Relaxed structures from a DFT study of these cases:
- a Ga dangling bond (backed by three N) with added F near the interface of SiO2 on the polar faces of GaN
- a Ga dangling bond (backed by three N) near the interface of SiO2 on the polar faces of GaN

They can include metastable forms and reference structures, such as a clean host or a free molecule. Learned potentials proposed many of the starting structures, and made any amorphous part.

A periodic cell (FGa79H5N75O73Si33), relaxed in HSE06:
266
Lattice="11.4786 0 0 -0.4415 11.4701 0 0.483 -0.349 25.1699" pbc="T T T"
N 8.452 7.217 0.505
N 2.295 8.86 0.452
N 4.584 11.124 0.617
N 9.371 4.196 0.709
N 3.215 5.744 0.726
N 0.112 6.491 0.729
N 5.403 8.02 0.7
N 6.238 4.891 0.755
N 10.701 9.575 0.833
N 7.709 10.36 0.85
N 1.879 0.469 0.858
N 10.301 1.201 0.915
N 7.184 1.936 0.909
N 1 3.479 0.86
N 4.1 2.732 0.977
Ga 4.065 9.358 1.229
Ga 8.003 5.447 1.267
Ga 1.873 7.072 1.275
Ga 10.245 7.746 1.257
Ga 7.19 8.555 1.328
Ga 1.019 10.099 1.326
Ga 6.749 0.122 1.393
Ga 3.709 0.894 1.36
Ga 8.964 2.444 1.442
Ga 2.754 4.006 1.444
Ga 11.113 4.75 1.371
Ga 4.988 6.212 1.382
Ga 0.552 1.713 1.504
Ga 5.868 3.197 1.535
Ga 9.442 10.899 1.494
N 10.237 7.782 3.245
N 4.08 9.323 3.229
N 3.667 0.899 3.338
N 11.132 4.731 3.326
N 8.043 5.505 3.258
N 4.973 6.264 3.322
N 1.887 7.053 3.256
N 7.176 8.542 3.281
N 1.01 10.076 3.285
N 6.74 0.126 3.35
N 0.57 1.685 3.422
N 8.936 2.446 3.392
N 5.854 3.201 3.447
N 2.755 3.987 3.375
N 9.402 10.851 3.417
Ga 0.107 6.531 3.906
Ga 8.493 7.268 3.937
Ga 5.403 8.055 3.931
Ga 2.337 8.821 3.935
Ga 10.727 9.547 3.943
Ga 1.9 0.385 3.964
Ga 10.273 1.176 4.02
Ga 7.175 1.907 4.011
Ga 4.07 2.688 4.008
Ga 0.988 3.481 3.997
Ga 9.357 4.249 3.962
Ga 6.302 5.006 3.989
Ga 3.203 5.778 3.956
Ga 7.622 10.319 3.974
Ga 4.532 11.087 3.963
N 1.885 0.385 5.913
N 7.154 1.916 5.945
N 0.987 3.465 5.926
N 9.348 4.248 5.91
N 6.287 5.008 5.939
N 3.214 5.766 5.904
N 0.112 6.525 5.879
N 8.49 7.28 5.898
N 5.415 8.048 5.906
N 2.339 8.828 5.897
N 10.732 9.559 5.892
N 7.618 10.32 5.929
N 4.532 11.093 5.925
N 10.269 1.164 5.963
N 4.062 2.699 5.959
Ga 8.92 2.451 6.527
Ga 11.128 4.727 6.514
Ga 1.891 7.038 6.508
Ga 10.252 7.796 6.531
Ga 9.399 10.819 6.54
Ga 6.742 0.129 6.569
Ga 3.639 0.897 6.556
Ga 0.578 1.672 6.553
Ga 5.844 3.219 6.561
Ga 2.736 3.998 6.563
Ga 8.038 5.518 6.596
Ga 4.965 6.273 6.586
Ga 7.178 8.544 6.582
Ga 4.104 9.315 6.569
Ga 0.999 10.085 6.56
N 8.898 2.442 8.45
N 11.116 4.696 8.449
N 1.906 7.044 8.444
N 6.752 0.133 8.526
N 3.635 0.904 8.505
N 0.588 1.661 8.501
N 5.83 3.228 8.51
N 2.704 4.014 8.511
N 10.247 7.8 8.48
N 4.125 9.317 8.543
N 1.001 10.095 8.527
N 9.418 10.802 8.486
N 8.015 5.519 8.56
N 4.96 6.268 8.561
N 7.192 8.544 8.551
Ga 10.25 1.166 8.996
Ga 0.117 6.501 8.963
Ga 7.149 1.942 9.133
Ga 4.037 2.727 9.073
Ga 9.343 4.208 9.104
Ga 2.326 8.816 9.1
Ga 4.535 11.134 9.127
Ga 1.891 0.397 9.211
Ga 0.954 3.446 9.167
Ga 6.253 4.983 9.247
Ga 3.186 5.772 9.198
Ga 8.52 7.283 9.236
Ga 5.452 8.025 9.215
Ga 10.739 9.542 9.202
Ga 7.661 10.335 9.167
N 0.166 6.453 10.821
N 10.211 1.177 10.87
N 3.969 2.768 10.961
N 9.311 4.18 11.028
N 7.103 1.948 11.083
N 2.371 8.827 11.051
N 7.727 10.362 11.115
N 4.524 11.152 11.115
N 1.917 0.408 11.23
N 0.878 3.4 11.176
N 3.162 5.793 11.182
N 8.551 7.269 11.226
N 5.476 8.052 11.237
N 10.789 9.501 11.221
N 6.195 4.959 11.255
Ga 4.121 9.347 11.48
Ga 8.904 2.401 11.649
Ga 11.06 4.772 11.565
Ga 1.798 7.07 11.582
Ga 9.533 10.904 11.642
Ga 6.787 0.152 11.708
Ga 3.716 1.039 11.729
Ga 0.421 1.55 11.68
Ga 5.704 3.115 11.737
Ga 2.668 3.973 11.801
Ga 8.017 5.443 11.773
Ga 10.433 7.596 11.766
Ga 7.284 8.611 11.896
Ga 1.081 10.044 11.925
Ga 4.909 6.273 11.969
F 0.723 7.783 12.979
O 11.023 0.362 13.142
O 10.627 5.834 13.053
O 4.867 2.048 13.218
H 2.643 3.882 13.329
O 9.009 2.012 13.417
O 6.687 -0.128 13.459
O 8.163 5.221 13.557
O 1.748 10.124 13.6
O 7.387 8.951 13.686
O 4.806 6.344 13.789
Si 9.891 0.939 14.222
Si 9.585 5.483 14.243
Si 7.13 10.386 14.395
O 3.075 8.028 14.718
O 8.588 11.106 14.669
Si 4.955 2.418 14.823
O 6.064 3.619 14.885
Si 2.459 9.525 14.901
O 10.077 4.204 15.062
Si 3.896 6.671 15.079
O 3.718 10.52 15.065
O 9.608 6.792 15.209
O 3.506 2.92 15.338
O 2.785 5.483 15.271
O 10.623 1.652 15.472
O 0.969 3.506 15.71
O 5.422 1.206 15.772
O 6.252 10.32 15.764
Si 2.482 4.03 15.921
Si 10.892 3.172 15.978
O 7.36 5.854 16.014
Si 4.851 11.081 16.048
Si 6.774 4.325 16.162
O 1.546 9.528 16.225
Si 8.539 6.937 16.4
O 4.726 6.828 16.506
O 8.252 8.521 16.642
O 7.885 3.314 16.745
O 10.549 9.869 16.871
O 5.599 4.488 17.269
O 10.349 3.298 17.514
O 2.637 4.16 17.498
Si 0.555 9.57 17.477
Si 9.07 9.641 17.497
O 4.355 10.79 17.554
O 8.18 10.977 17.716
Si 5.264 5.982 17.816
O 9.127 6.445 17.825
Si 8.812 3.208 18.077
O 0.586 8.151 18.282
O 1.011 10.767 18.491
O 6.61 6.464 18.636
O 8.567 1.832 18.862
Si 2.784 4.879 18.914
O 4.077 5.861 18.9
Si 8.073 0.31 19.031
Si 8.137 5.99 19.03
O 9.408 9.17 19.015
Si 4.957 -0.208 19.088
O 8.354 4.383 19.107
O 6.494 0.233 19.237
O 1.488 5.79 19.235
O 4.072 1.129 19.326
Si 1.013 7.292 19.595
O 2.987 3.65 19.921
Si 1.27 -0.145 20.009
O 4.089 10.004 20.043
O 1.692 1.405 20.214
Si 3.175 2.095 20.276
O 2.272 8.049 20.263
O 8.6 6.661 20.416
Si 9.503 10.092 20.351
O 8.242 11.089 20.366
O 10.776 11.074 20.423
O 11.237 7.121 20.627
Si 2.902 9.366 20.957
O 1.75 10.494 21.036
Si 9.779 7.363 21.277
O 9.542 8.954 21.479
O 3.947 2.198 21.688
O 5.346 0.05 22.355
O 3.247 8.925 22.487
Si 4.822 1.484 22.821
O 9.636 6.748 22.796
O 5.73 8.964 23.428
O 4.927 4.499 23.506
O 1.128 7.648 23.528
O 9.786 2.244 23.623
O 6.027 2.252 23.59
O 8.359 4.421 23.649
O 11.052 4.61 23.555
O 2.332 5.045 23.572
O 1.116 1.184 23.749
O 6.968 6.573 23.662
O 7.782 -0.244 23.823
O 4.269 6.923 23.822
O 8.324 8.642 23.823
Si 2.293 8.7 23.796
Ga 5.597 10.703 23.793
O 9.902 10.661 23.844
Ga 0.77 5.899 23.939
Si 8.524 7.056 23.931
O 1.649 10.201 23.882
O 3.692 1.037 23.965
Ga 6.599 4.012 23.974
Ga 10.848 0.9 24.111
Si 9.788 3.779 24.056
Si 3.778 5.392 24.1
Si 5.732 7.563 24.101
Si 2.308 0.278 24.27
Si 8.438 10.171 24.252
H 1.494 3.075 25.008
H 11.13 9.348 24.988
H 7.635 1.553 25.055
H 4.665 2.401 25.133

A periodic cell (FGa79H6N75O73Si33, charge -1), relaxed in r2SCAN:
267
Lattice="11.4786 0 0 -0.4415 11.4701 0 0.483 -0.349 25.1699" pbc="T T T"
N 2.3 8.853 0.434
N 8.459 7.23 0.485
N 4.592 11.122 0.603
N 9.376 4.189 0.665
N 6.243 4.89 0.714
N 3.217 5.738 0.714
N 0.112 6.483 0.714
N 5.407 8.018 0.685
N 1.885 0.466 0.832
N 0.996 3.475 0.845
N 10.708 9.569 0.818
N 7.719 10.367 0.828
N 10.326 1.181 0.869
N 7.192 1.932 0.865
N 4.075 2.727 0.927
Ga 8.011 5.451 1.245
Ga 4.071 9.355 1.225
Ga 1.875 7.065 1.271
Ga 10.25 7.742 1.255
Ga 7.194 8.562 1.329
Ga 1.025 10.096 1.319
Ga 6.758 0.13 1.395
Ga 3.712 0.89 1.353
Ga 8.982 2.427 1.406
Ga 2.748 4.004 1.443
Ga 11.105 4.742 1.368
Ga 4.997 6.203 1.377
Ga 0.56 1.708 1.499
Ga 5.853 3.185 1.481
Ga 9.452 10.896 1.491
N 8.066 5.565 3.181
N 10.258 7.787 3.242
N 4.085 9.325 3.221
N 6.747 0.129 3.346
N 3.662 0.88 3.328
N 9.006 2.387 3.32
N 11.143 4.731 3.319
N 4.974 6.267 3.312
N 1.891 7.054 3.251
N 7.179 8.56 3.278
N 1.017 10.073 3.28
N 0.593 1.678 3.418
N 5.774 3.17 3.363
N 2.741 3.99 3.371
N 9.418 10.835 3.413
Ga 0.113 6.523 3.91
Ga 8.501 7.274 3.916
Ga 5.408 8.053 3.927
Ga 2.345 8.821 3.931
Ga 10.74 9.54 3.949
Ga 1.907 0.375 3.97
Ga 10.294 1.162 4.012
Ga 7.188 1.942 4.016
Ga 4.054 2.678 3.987
Ga 0.983 3.482 4.005
Ga 9.354 4.235 3.973
Ga 6.313 4.982 3.986
Ga 3.212 5.777 3.955
Ga 7.628 10.331 3.977
Ga 4.545 11.089 3.963
F 7.629 3.749 4.767
N 1.893 0.384 5.927
N 4.081 2.696 5.949
N 1.022 3.463 5.94
N 3.205 5.78 5.905
N 0.136 6.541 5.887
N 8.501 7.27 5.893
N 5.409 8.073 5.905
N 2.343 8.839 5.897
N 10.742 9.558 5.907
N 7.635 10.304 5.936
N 4.531 11.088 5.931
N 10.287 1.163 5.969
N 7.154 1.83 6.007
N 9.489 4.277 5.997
N 6.217 5.081 6.004
Ga 8.935 2.467 6.532
Ga 5.872 3.226 6.549
Ga 1.898 7.055 6.511
Ga 10.26 7.785 6.534
Ga 9.407 10.823 6.544
Ga 6.745 0.089 6.598
Ga 3.654 0.902 6.556
Ga 0.591 1.679 6.565
Ga 2.769 3.999 6.557
Ga 11.208 4.75 6.576
Ga 8.049 5.489 6.578
Ga 4.94 6.314 6.612
Ga 7.184 8.53 6.568
Ga 4.099 9.323 6.577
Ga 1.008 10.086 6.575
N 1.929 7.051 8.447
N 3.644 0.902 8.517
N 0.607 1.67 8.533
N 8.925 2.45 8.477
N 5.847 3.225 8.516
N 2.728 4.013 8.508
N 11.17 4.721 8.524
N 10.26 7.795 8.499
N 7.196 8.549 8.546
N 9.432 10.809 8.504
N 6.76 0.116 8.563
N 8.034 5.505 8.568
N 4.971 6.29 8.581
N 4.122 9.318 8.562
N 1.015 10.091 8.561
Ga 10.267 1.173 9.019
Ga 0.163 6.53 9.02
Ga 7.167 1.94 9.126
Ga 4.057 2.729 9.068
Ga 9.381 4.219 9.123
Ga 4.54 11.13 9.14
Ga 1.907 0.397 9.225
Ga 0.992 3.457 9.2
Ga 6.262 4.988 9.231
Ga 3.206 5.775 9.2
Ga 8.509 7.275 9.201
Ga 5.458 8.035 9.225
Ga 2.334 8.797 9.152
Ga 10.743 9.542 9.204
Ga 7.675 10.329 9.18
N 10.236 1.181 10.903
N 0.228 6.53 10.887
N 3.986 2.759 10.958
N 7.128 1.952 11.088
N 9.359 4.203 11.075
N 3.22 5.765 11.127
N 2.373 8.798 11.107
N 7.743 10.361 11.133
N 4.531 11.15 11.129
N 0.907 3.428 11.23
N 8.51 7.267 11.191
N 1.928 0.405 11.295
N 6.215 4.956 11.262
N 5.486 8.055 11.254
N 10.791 9.488 11.255
Ga 4.127 9.341 11.498
Ga 11.107 4.841 11.604
Ga 6.8 0.158 11.705
Ga 3.745 1.047 11.744
Ga 0.437 1.575 11.705
Ga 8.923 2.414 11.668
Ga 5.723 3.118 11.72
Ga 10.348 7.6 11.674
Ga 9.539 10.906 11.684
Ga 2.721 3.997 11.811
Ga 8.018 5.443 11.77
Ga 1.893 7.002 11.808
Ga 7.274 8.615 11.901
Ga 1.094 10.034 11.92
Ga 4.915 6.265 11.965
O 10.64 6.026 13.071
O 10.957 0.315 13.201
O 4.883 2.04 13.216
H 2.737 3.931 13.336
H 1.681 6.943 13.318
O 8.945 1.994 13.439
O 6.653 -0.157 13.452
O 8.181 5.3 13.566
O 7.412 8.938 13.699
O 1.464 9.769 13.672
O 4.803 6.372 13.798
Si 9.603 5.574 14.246
Si 9.825 0.927 14.26
Si 7.077 10.36 14.411
Si 4.962 2.423 14.813
O 8.497 11.127 14.772
O 6.06 3.637 14.878
O 3.172 8.085 14.922
Si 2.388 9.5 14.945
O 10.126 4.251 14.992
O 3.547 10.651 14.956
Si 3.936 6.674 15.125
O 3.513 2.911 15.342
O 2.818 5.49 15.334
O 9.621 6.832 15.271
O 10.585 1.678 15.477
O 0.98 3.506 15.689
O 6.101 10.237 15.717
O 5.436 1.202 15.752
Si 10.892 3.203 15.945
Si 2.494 4.022 15.933
O 7.368 5.843 16.035
Si 4.739 11.081 15.976
Si 6.78 4.314 16.165
O 1.539 9.573 16.308
Si 8.519 6.948 16.434
O 4.789 6.786 16.543
O 7.907 3.296 16.708
O 8.184 8.525 16.656
O 10.498 9.878 16.847
O 5.626 4.44 17.305
O 10.354 3.343 17.487
O 2.63 4.101 17.52
Si 0.49 9.594 17.506
Si 9.018 9.658 17.481
O 4.227 10.796 17.483
O 8.104 10.98 17.676
Si 5.272 5.933 17.857
O 9.119 6.471 17.861
Si 8.82 3.203 18.054
O 0.513 8.165 18.293
O 0.905 10.794 18.531
O 6.604 6.432 18.686
O 8.565 1.821 18.833
Si 2.747 4.864 18.92
O 4.065 5.816 18.919
Si 4.865 -0.177 19.012
Si 8 0.317 18.991
O 9.374 9.203 19.002
O 6.409 0.278 19.135
O 8.358 4.367 19.093
Si 8.139 5.977 19.059
O 1.457 5.803 19.187
O 3.977 1.163 19.25
Si 0.988 7.3 19.585
O 2.897 3.659 19.965
O 4.013 10.054 19.999
Si 1.188 -0.137 20.061
O 2.268 8.049 20.223
O 1.642 1.401 20.276
Si 3.124 2.096 20.279
O 8.135 11.073 20.334
O 8.601 6.635 20.448
Si 9.428 10.109 20.355
O 10.682 11.119 20.47
O 11.233 7.13 20.639
Si 2.864 9.375 20.94
O 1.667 10.458 21.053
Si 9.775 7.367 21.296
O 9.497 8.955 21.465
O 3.973 2.173 21.643
O 5.363 0.018 22.316
O 3.244 8.921 22.455
Si 4.845 1.457 22.785
O 9.658 6.762 22.814
O 5.715 8.957 23.406
O 6.054 2.232 23.537
O 4.916 4.465 23.488
O 11.055 4.602 23.501
O 1.132 7.635 23.494
O 9.808 2.227 23.576
O 8.36 4.39 23.586
O 2.328 5.033 23.555
O 6.976 6.57 23.643
O 1.136 1.176 23.689
O 7.786 -0.242 23.78
O 4.275 6.903 23.795
Si 2.296 8.69 23.779
O 8.306 8.654 23.792
Ga 5.601 10.697 23.787
O 9.91 10.652 23.788
O 3.706 1.011 23.919
Ga 0.763 5.888 23.931
Si 8.526 7.074 23.931
O 1.646 10.188 23.86
Si 9.794 3.765 24.017
Ga 6.604 3.999 23.952
Ga 10.872 0.887 24.081
Si 3.777 5.374 24.09
Si 5.733 7.556 24.089
Si 2.316 0.268 24.244
Si 8.446 10.181 24.229
H 7.646 1.533 25.01
H 1.492 3.074 24.991
H 11.137 9.341 24.972
H 4.59 2.397 25.081

A periodic cell (FGa79H6N75O73Si33, charge -1), relaxed in r2SCAN:
267
Lattice="11.4786 0 0 -0.4415 11.4701 0 0.483 -0.349 25.1699" pbc="T T T"
N 2.3 8.854 0.43
N 8.451 7.222 0.488
N 4.59 11.122 0.612
N 9.374 4.192 0.662
N 6.228 4.883 0.71
N 3.216 5.734 0.702
N 0.114 6.49 0.686
N 5.406 8.018 0.687
N 1.887 0.468 0.841
N 1.024 3.459 0.805
N 10.712 9.603 0.781
N 7.717 10.366 0.836
N 10.309 1.205 0.898
N 7.196 1.934 0.897
N 4.111 2.724 0.966
Ga 7.997 5.44 1.241
Ga 10.258 7.77 1.218
Ga 4.067 9.352 1.229
Ga 11.133 4.732 1.322
Ga 1.87 7.062 1.266
Ga 7.197 8.556 1.335
Ga 1.026 10.097 1.318
Ga 6.757 0.124 1.398
Ga 3.713 0.889 1.364
Ga 8.975 2.453 1.441
Ga 2.76 3.998 1.435
Ga 4.989 6.206 1.371
Ga 0.561 1.713 1.501
Ga 5.879 3.197 1.524
Ga 9.451 10.902 1.494
N 11.199 4.667 3.241
N 7.987 5.485 3.183
N 1.894 7.051 3.243
N 10.259 7.859 3.159
N 4.084 9.324 3.225
N 3.675 0.894 3.339
N 4.967 6.266 3.31
N 7.175 8.552 3.281
N 1.028 10.08 3.277
N 6.746 0.128 3.352
N 0.584 1.665 3.419
N 8.946 2.442 3.387
N 5.86 3.188 3.437
N 2.779 3.977 3.367
N 9.406 10.866 3.416
Ga 0.088 6.516 3.9
Ga 8.514 7.259 3.931
Ga 5.409 8.054 3.929
Ga 2.339 8.812 3.933
Ga 10.737 9.555 3.927
Ga 1.91 0.375 3.971
Ga 10.28 1.183 4.032
Ga 7.192 1.91 4.017
Ga 4.085 2.682 4.006
Ga 1.008 3.467 3.982
Ga 9.38 4.265 3.963
Ga 6.303 5.002 3.965
Ga 3.203 5.777 3.952
Ga 7.63 10.32 3.982
Ga 4.54 11.082 3.966
F 9.825 6.032 4.71
N 1.89 0.379 5.928
N 0.998 3.459 5.925
N 6.31 5.004 5.923
N 3.251 5.762 5.903
N 5.402 8.064 5.907
N 2.354 8.841 5.9
N 10.742 9.549 5.894
N 7.619 10.344 5.941
N 4.537 11.096 5.934
N 10.284 1.141 5.982
N 7.159 1.909 5.956
N 4.076 2.695 5.961
N 9.349 4.145 5.984
N 0.228 6.545 5.953
N 8.422 7.354 5.979
Ga 11.139 4.737 6.525
Ga 1.954 7.049 6.541
Ga 10.263 7.77 6.529
Ga 9.411 10.801 6.548
Ga 6.741 0.136 6.578
Ga 3.645 0.897 6.559
Ga 0.586 1.673 6.564
Ga 8.926 2.405 6.577
Ga 5.861 3.225 6.556
Ga 2.746 4 6.553
Ga 8.071 5.514 6.582
Ga 5 6.274 6.572
Ga 7.146 8.584 6.613
Ga 4.101 9.321 6.58
Ga 1.005 10.073 6.571
N 6.758 0.136 8.544
N 3.642 0.899 8.518
N 0.604 1.663 8.531
N 8.915 2.425 8.508
N 5.845 3.226 8.513
N 2.721 4.01 8.503
N 11.144 4.708 8.488
N 4.996 6.271 8.548
N 1.954 7.048 8.473
N 10.264 7.792 8.505
N 9.43 10.8 8.509
N 8.034 5.503 8.57
N 7.18 8.571 8.584
N 4.123 9.316 8.564
N 1.014 10.086 8.56
Ga 10.271 1.158 9.032
Ga 0.168 6.517 8.992
Ga 4.05 2.728 9.066
Ga 9.373 4.209 9.125
Ga 4.543 11.128 9.136
Ga 1.904 0.391 9.224
Ga 7.157 1.942 9.15
Ga 0.978 3.458 9.181
Ga 6.272 4.982 9.241
Ga 3.225 5.767 9.193
Ga 8.508 7.283 9.193
Ga 5.451 8.025 9.227
Ga 2.336 8.798 9.161
Ga 10.744 9.534 9.208
Ga 7.67 10.345 9.191
N 10.24 1.175 10.915
N 0.228 6.517 10.868
N 3.988 2.756 10.956
N 7.123 1.952 11.104
N 9.357 4.197 11.076
N 3.231 5.759 11.121
N 2.373 8.799 11.114
N 7.741 10.369 11.144
N 4.535 11.148 11.126
N 0.906 3.428 11.215
N 8.509 7.266 11.188
N 1.929 0.401 11.296
N 6.217 4.952 11.265
N 5.481 8.047 11.256
N 10.792 9.483 11.258
Ga 4.127 9.339 11.5
Ga 11.107 4.838 11.597
Ga 6.797 0.158 11.721
Ga 3.745 1.044 11.74
Ga 0.443 1.577 11.699
Ga 8.924 2.41 11.675
Ga 5.719 3.119 11.731
Ga 10.351 7.593 11.659
Ga 9.542 10.9 11.698
Ga 2.72 3.994 11.802
Ga 8.021 5.443 11.769
Ga 1.893 6.993 11.793
Ga 7.274 8.613 11.899
Ga 1.092 10.031 11.927
Ga 4.917 6.261 11.971
O 10.641 6.024 13.063
O 10.952 0.302 13.213
O 4.878 2.041 13.218
H 2.728 3.927 13.328
H 1.68 6.928 13.303
O 8.939 1.983 13.444
O 6.64 -0.162 13.465
O 8.182 5.299 13.566
O 7.401 8.934 13.699
O 1.455 9.769 13.679
O 4.809 6.355 13.803
Si 9.607 5.572 14.241
Si 9.821 0.917 14.267
Si 7.069 10.353 14.418
Si 4.959 2.423 14.815
O 8.489 11.12 14.779
O 6.06 3.636 14.876
O 3.181 8.084 14.901
Si 2.388 9.495 14.945
O 10.13 4.245 14.98
O 3.542 10.651 14.96
Si 3.936 6.671 15.122
O 3.513 2.915 15.346
O 2.812 5.493 15.333
O 9.626 6.826 15.271
O 10.58 1.674 15.482
O 0.979 3.501 15.686
O 6.095 10.232 15.726
O 5.433 1.201 15.754
Si 10.89 3.2 15.942
Si 2.49 4.025 15.933
O 7.366 5.848 16.031
Si 4.734 11.081 15.979
Si 6.778 4.319 16.161
O 1.548 9.551 16.314
Si 8.522 6.948 16.43
O 4.784 6.789 16.542
O 8.191 8.527 16.649
O 7.906 3.301 16.704
O 10.506 9.876 16.849
O 5.624 4.444 17.3
O 10.353 3.349 17.483
O 2.621 4.11 17.52
Si 0.496 9.587 17.509
Si 9.024 9.657 17.479
O 4.22 10.8 17.487
O 8.114 10.982 17.673
Si 5.27 5.935 17.855
O 9.117 6.472 17.859
Si 8.819 3.207 18.05
O 0.51 8.161 18.3
O 0.916 10.789 18.53
O 6.602 6.435 18.684
O 8.565 1.824 18.827
Si 2.746 4.865 18.923
O 4.063 5.818 18.918
Si 4.871 -0.181 19.016
Si 8.007 0.318 18.986
O 9.373 9.201 19.001
O 6.416 0.27 19.132
O 8.355 4.369 19.091
Si 8.137 5.978 19.057
O 1.456 5.8 19.202
O 3.988 1.16 19.265
Si 0.987 7.299 19.594
O 2.905 3.657 19.961
O 4.025 10.047 20
Si 1.196 -0.139 20.059
O 2.266 8.052 20.227
O 1.643 1.402 20.27
Si 3.126 2.096 20.283
O 8.145 11.079 20.331
O 8.6 6.635 20.447
Si 9.431 10.108 20.353
O 10.693 11.109 20.468
O 11.23 7.131 20.647
Si 2.872 9.375 20.941
O 1.682 10.467 21.053
Si 9.77 7.368 21.299
O 9.49 8.956 21.467
O 3.963 2.179 21.655
O 5.337 0.022 22.336
O 3.254 8.92 22.454
Si 4.831 1.467 22.801
O 9.652 6.762 22.815
O 5.72 8.963 23.411
O 4.915 4.471 23.469
O 11.051 4.604 23.499
O 2.328 5.042 23.531
O 1.134 7.647 23.48
O 6.048 2.232 23.553
O 9.795 2.232 23.571
O 8.352 4.398 23.59
O 6.971 6.573 23.641
O 1.121 1.172 23.706
O 7.777 -0.238 23.796
O 4.274 6.908 23.794
Si 2.302 8.694 23.776
O 8.313 8.655 23.801
Ga 5.592 10.701 23.797
O 9.899 10.669 23.799
O 3.694 1.047 23.943
Ga 0.763 5.897 23.911
Si 8.521 7.072 23.935
O 1.667 10.2 23.854
Si 9.787 3.77 24.015
Ga 6.595 4.002 23.952
Ga 10.855 0.903 24.102
Si 3.775 5.376 24.077
Si 5.73 7.56 24.09
Si 8.439 10.183 24.238
Si 2.314 0.277 24.254
H 11.148 9.406 24.939
H 7.649 1.55 25.041
H 1.542 3.032 24.955
H 4.668 2.393 25.121
